Relaxed structures from a DFT study of an N vacancy in a stack of amorphous HfO2 between TaN(001) electrodes with 4.8 more O per nm²

They can include metastable forms and reference structures, such as a clean host or a free molecule. Learned potentials proposed many of the starting structures, and made any amorphous part.

A periodic cell (Hf57N64O126Ta65), relaxed in r2SCAN:
312
Lattice="11.2093 0 0 0 11.2093 0 -0.2153 0.2225 28.7962" pbc="T T T"
Ta 10.787 0.137 0.047
Ta 3.619 1.095 0.069
N 5.829 1.321 0.076
Ta 7.882 1.92 0.092
Ta 1.1 2.763 0.127
Ta 5.537 3.552 0.08
Ta 7.136 6.289 0.067
Ta 1.987 9.747 0.086
N 8.339 10.802 0.124
N 3.302 3.186 0.184
Ta 9.734 4.271 0.156
N 0.602 4.877 0.219
N 5.066 5.728 0.167
N 6.834 8.385 0.227
N 11.044 9.221 0.193
N 4.179 10.14 0.152
N 9.296 6.588 0.253
N 2.368 7.643 0.255
N 2.865 5.409 1.525
N 0.251 7.059 2.014
Ta 1.616 0.535 2.065
Ta 10.257 2.381 2.135
Ta 7.645 3.919 2.085
N 4.581 7.964 2.098
N 8.971 8.78 2.127
N 3.687 1.193 2.232
N 6.242 10.42 2.176
N 10.567 0.137 2.329
N 8.1 1.74 2.273
Ta 3.206 3.445 2.309
N 5.418 3.625 2.251
Ta 0.884 4.998 2.347
N 7.098 6.06 2.273
N 2.082 9.547 2.271
Ta 4.147 10.197 2.314
Ta 8.315 10.783 2.3
Ta 5.86 1.411 2.388
N 1.174 2.759 2.377
N 9.823 4.517 2.432
Ta 4.821 5.763 2.381
Ta 9.291 6.686 2.396
Ta 2.434 7.322 2.367
Ta 6.804 8.28 2.383
Ta 11.147 9.209 2.396
N 1.694 0.613 4.288
N 10.074 2.207 4.329
Ta 0.26 7.117 4.314
Ta 4.654 7.865 4.344
Ta 3.894 1.065 4.439
N 7.593 4.055 4.354
Ta 7.126 6.299 4.424
Ta 8.768 8.65 4.413
Ta 1.82 9.686 4.446
N 8.525 10.882 4.421
Ta 7.839 1.832 4.456
N 3.238 3.181 4.536
Ta 5.473 3.451 4.454
N 0.681 4.916 4.542
Ta 2.867 5.372 4.464
Ta 6.258 10.673 4.467
Ta 10.727 0.156 4.56
Ta 1.054 2.661 4.579
N 9.354 6.505 4.598
N 2.444 7.575 4.584
N 10.858 9.189 4.643
N 4.081 10.031 4.56
Ta 9.776 4.361 4.683
N 5.024 5.708 4.664
N 6.654 8.483 4.66
Ta 1.422 0.677 6.538
Ta 5.838 1.493 6.508
N 3.633 0.997 6.628
N 8.063 1.763 6.615
Ta 10.177 2.436 6.591
N 5.576 3.68 6.614
Ta 7.741 3.961 6.612
N 7.196 6.172 6.646
N 0.312 6.977 6.609
N 4.479 7.89 6.589
N 1.966 9.755 6.607
N 6.25 10.526 6.634
Ta 8.401 10.794 6.589
Ta 0.618 4.743 6.694
N 2.791 5.338 6.722
N 8.83 8.775 6.676
Ta 3.412 3.164 6.762
Ta 9.376 6.793 6.773
Ta 2.375 7.592 6.813
N 10.514 0.177 6.861
N 1.167 2.752 6.888
Ta 4.988 5.734 6.937
Ta 6.571 8.335 6.887
Ta 11.078 9.163 6.855
Ta 4.118 10.072 6.888
N 9.754 4.61 7.001
Ta 8.053 2.104 8.75
N 10.136 2.335 8.712
N 8.387 10.845 8.719
N 1.596 0.545 8.75
N 3.079 3.05 8.845
Ta 5.251 3.666 8.842
N 7.623 4.105 8.792
N 0.684 4.99 8.839
Ta 6.306 10.352 8.827
Ta 3.727 0.877 8.857
N 5.901 1.472 8.855
Ta 7.212 6.179 8.882
N 9.305 6.753 8.907
Ta 0.298 7.228 8.906
Ta 4.602 7.823 8.927
Ta 2.051 9.603 8.895
Ta 2.85 5.235 9.006
N 2.488 7.386 8.971
N 6.91 8.321 9.078
N 10.938 9.24 9.059
Ta 10.398 11.182 9.094
N 4.17 9.937 9.16
Ta 9.873 4.488 9.334
N 4.997 5.751 9.257
Ta 0.928 2.458 9.461
Ta 8.833 8.755 9.725
O 11.118 0.939 10.635
O 7.957 2.206 10.745
O 10.977 3.51 10.826
O 6.235 10.608 10.802
O 4.037 0.803 10.897
O 5.144 3.451 10.86
O 2.683 4.961 10.932
O 7.173 5.876 10.877
O 9.377 10.296 10.936
O 0.658 7.134 11
O 2.206 9.636 10.962
O 9.727 5.408 11.076
O 4.686 7.852 11.064
O 1.887 2.233 11.152
Hf 6.038 1.407 11.273
Hf 5.283 5.91 11.546
O 8.492 8.078 11.475
Hf 4.248 9.889 11.573
Hf 0.658 5.237 11.93
Hf 3.421 3.094 12.246
Hf 0.814 0.905 12.45
Hf 8.6 6.245 12.527
Hf 1.314 8.492 12.485
Hf 8.816 2.595 12.575
O 0.201 10.207 12.693
Hf 9.345 9.586 12.826
O 7.483 1.129 12.851
O 5.157 2.258 13.007
O 7.842 4.303 12.988
O 4.343 4.875 13.039
O 6.485 6.636 13.077
O 5.244 10.754 13.09
O 1.843 4.059 13.221
O 10.357 7.888 13.188
O 10.554 1.889 13.336
O 1.61 6.568 13.346
O 3.167 9.107 13.251
O 2.559 1.33 13.379
O 10.494 5.342 13.484
O 7.71 8.957 14.126
Hf 5.94 0.901 14.236
O 9.403 10.84 14.43
Hf 2.989 5.223 14.551
O 8.547 2.634 14.707
O 4.259 6.968 14.664
O 8.441 6.26 14.796
Hf 6.298 7.57 14.817
O 1.187 8.595 14.82
Hf 11.087 6.759 14.853
Hf 7.433 4.325 15.027
O 0.656 0.438 15.168
O 3.33 3.215 15.152
Hf 3.273 8.565 15.328
Hf 2.523 1.219 15.393
Hf 9.979 1.413 15.455
O 4.446 0.703 15.618
O 5.177 9.237 15.688
O 7.056 0.175 15.769
O 1.637 6.2 15.849
O 6.138 3.075 15.945
O 10.03 8.359 15.866
Hf 8.338 9.793 15.924
O 6.308 5.902 16.085
Hf 0.384 9.823 16.183
O -0.097 2.871 16.262
O 2.527 10.309 16.48
O 10.531 5.759 16.731
O 7.371 8.106 16.652
O 3.747 5.152 16.772
O 9.892 10.847 16.841
O 8.406 4.357 16.86
Hf 8.615 6.503 16.901
Hf 4.319 3.235 16.97
Hf 5.491 10.774 17.078
O 3.511 7.676 17.248
O 2.656 2.015 17.255
O 8.966 1.825 17.472
Hf 10.384 3.922 17.692
Hf 2.117 6.229 17.85
O 5.415 1.591 17.859
Hf 5.252 6.416 17.861
O 0.857 8.865 17.903
O 7.235 10.214 17.929
Hf 7.23 2.772 18.06
O 0.795 0.472 18.158
O 1.254 4.349 18.42
O 5.73 4.289 18.413
O 9.442 7.63 18.377
O 7.348 6.318 18.648
Hf 2.305 10.285 18.732
Hf 10.047 0.457 18.755
O 4.458 10.611 18.826
Hf 1.692 2.301 18.994
O 5.624 8.095 19.111
Hf 7.66 8.546 19.09
O 10.868 2.445 19.155
O 3.649 3.09 19.239
O 3.743 5.936 19.176
O 8.522 3.726 19.332
O 0.992 6.793 19.519
O 9.364 9.874 19.484
Hf 10.879 8.402 19.602
Hf 4.713 1.333 19.845
O 6.804 1.64 19.794
O 2.68 0.804 19.98
O 0.73 10.092 20.122
O 2.928 8.99 20.164
O 10.327 5.017 20.319
O 9.183 1.192 20.444
Hf 4.547 4.513 20.382
Hf 8.226 5.441 20.399
O 8.508 7.414 20.749
Hf 4.844 9.085 20.796
Hf 10.033 2.954 21.006
Hf 1.112 5.405 21.049
O 7.053 9.482 20.964
O 6.362 4.946 21.235
Hf 7.497 0.381 21.294
O 1.011 3.202 21.265
O 5.324 11.295 21.368
O 4.897 2.751 21.502
O 3.1 5.018 21.659
O 10.895 8.431 21.741
O 4.81 7.418 21.827
Hf 1.7 9.526 21.882
O 8.596 4.175 22.118
O 1.913 7.226 22.124
Hf 8.642 8.615 22.393
O 3.607 9.927 22.411
O 8.945 10.631 22.428
O 0.877 11.249 22.622
O 7.236 1.71 22.715
O 10.399 1.942 22.688
Hf 6.328 3.531 22.845
O 0.141 5.362 22.767
Hf 3.73 6.428 23.143
O 9.37 6.887 23.184
Hf 4.458 0.302 23.324
Hf 1.081 2.365 23.306
Hf 0.313 7.369 23.516
Hf 10.399 11.113 23.735
Hf 9.458 4.893 23.849
O 2.836 1.38 23.913
O 4.833 4.741 23.869
O 7.418 8.414 24.017
O 1.489 9.025 24.035
O 6.257 10.859 24.002
O 10.053 9.059 24.217
O 5.298 2.154 24.334
O 2.135 3.805 24.353
O 4.56 7.947 24.526
O 7.586 3.482 24.561
O 2.159 6.606 24.614
O 10.787 3.557 24.658
O 9.075 1.015 24.813
O 0.511 1.127 24.992
Hf 7.139 1.358 25.036
O 8.095 5.821 24.981
O 3.798 10.431 25.022
O 10.697 6.261 25.1
Hf 8.941 7.648 25.338
Hf 6.06 9.295 25.29
Hf 3.94 3.429 25.385
Hf 2.858 8.419 25.504
Hf 0.994 4.9 25.709
Hf 2.28 0.392 25.774
Hf 10.089 2.25 26.309
Hf 7.415 4.512 26.42
O 7.847 8.998 26.514
O 6.359 11.217 26.505
O 2.886 4.742 26.597
O 3.408 1.725 26.67
O 7.863 2.262 26.795
O 5.427 3.822 26.762
O 9.444 4.341 26.843
O 1.945 9.848 26.801
O 0.68 3.193 26.912
O 10.323 0.349 26.971
O 6.904 6.439 26.983
O 1.058 6.553 27.087
O 3.573 7.267 27.069
O 10.026 8.021 27.056
O 5.127 9.144 27.088
Ta 2.655 5.887 28.265
Ta 6.049 10.644 28.33
Ta 8.684 8.944 28.362
N 1.375 0.905 28.539
Ta -0.049 7.291 28.597
N 9.869 2.391 28.69
N 7.383 4.341 28.657
Ta 4.395 8.151 28.69
